Relaxed structures: Fm-3m Mg2Si(111) on R-3m GeSb2Te4(0001)

1 cell of Mg2Si(111) on 1 of GeSb2Te4(0001), with [1-10] along [1-210]; the film is strained by −4.7% and −4.7% in the plane and +2.5% along its normal. The learned potential PET-MAD placed the film on the substrate, for up to three pairs of terminations. DFT then relaxed up to 6 Å on each side of the interface, with the rest of the substrate held and the rest of the film rigid, and the same atoms of each slab alone.

The interface (2 Ge, 14 Mg, 4 Sb, 7 Si and 8 Te atoms), relaxed in r2SCAN+rVV10:
35
Lattice="4.2598 0 0 -2.1299 3.6891 0 0 0 64.8" pbc="T T F"
Te 0.002 2.46 6.827
Sb 2.136 1.232 8.526
Te 0.001 0.002 10.536
Ge 0 2.459 12.193
Te 2.13 1.23 13.882
Sb 0 0 15.89
Te 0 2.459 17.59
Te 2.13 1.23 20.545
Sb 0 0 22.245
Te 0 2.459 24.254
Ge 2.13 1.23 25.943
Te -2.107 3.673 27.639
Sb -0.099 2.498 29.579
Te 2.187 1.196 31.375
Mg 3.899 0.084 33.659
Si -0.374 2.556 34.702
Mg 1.747 1.33 35.643
Mg -0.374 2.553 37.464
Si 1.751 1.326 38.463
Mg 3.875 0.099 39.41
Mg 1.745 1.328 41.236
Si 3.875 0.099 42.195
Mg -0.385 2.558 43.153
Mg 3.875 0.099 44.979
Si -0.385 2.558 45.937
Mg 1.745 1.328 46.895
Mg -0.385 2.558 48.721
Si 1.745 1.329 49.68
Mg 3.875 0.099 50.638
Mg 1.745 1.328 52.464
Si 3.875 0.099 53.408
Mg -0.384 2.558 54.376
Mg 3.877 0.098 56.16
Si -0.382 2.558 57.175
Mg 1.748 1.33 58.003

The strained slab of Fm-3m Mg2Si(111) alone (14 Mg and 7 Si atoms), relaxed in r2SCAN+rVV10:
21
Lattice="4.2598 0 0 -2.1299 3.6891 0 0 0 38.4" pbc="T T F"
Mg 3.873 0.086 7.16
Si -0.387 2.545 7.954
Mg 1.744 1.315 8.954
Mg -0.386 2.545 10.761
Si 1.744 1.315 11.724
Mg 3.874 0.085 12.674
Mg 1.744 1.315 14.5
Si 3.874 0.086 15.459
Mg -0.386 2.545 16.417
Mg 3.874 0.085 18.243
Si -0.386 2.545 19.201
Mg 1.744 1.315 20.16
Mg -0.386 2.545 21.986
Si 1.744 1.315 22.944
Mg 3.874 0.085 23.902
Mg 1.744 1.315 25.728
Si 3.874 0.086 26.672
Mg -0.385 2.544 27.64
Mg 3.876 0.085 29.425
Si -0.383 2.545 30.439
Mg 1.747 1.317 31.267
